Relaxed crystal structures

Zr8N7 (P4/mmm), no spin, relaxed in r2SCAN:
{"group": "P4/mmm", "cell": {"a": 4.585, "c": 9.192}, "sites": [["Zr", "2f", 0, 0.5, 0], ["Zr", "2e", 0, 0.5, 0.5], ["Zr", "2g", 0, 0, 0.2555], ["Zr", "2h", 0.5, 0.5, 0.239], ["N", "1c", 0.5, 0.5, 0], ["N", "4i", 0, 0.5, 0.2535], ["N", "1b", 0, 0, 0.5], ["N", "1d", 0.5, 0.5, 0.5]]}
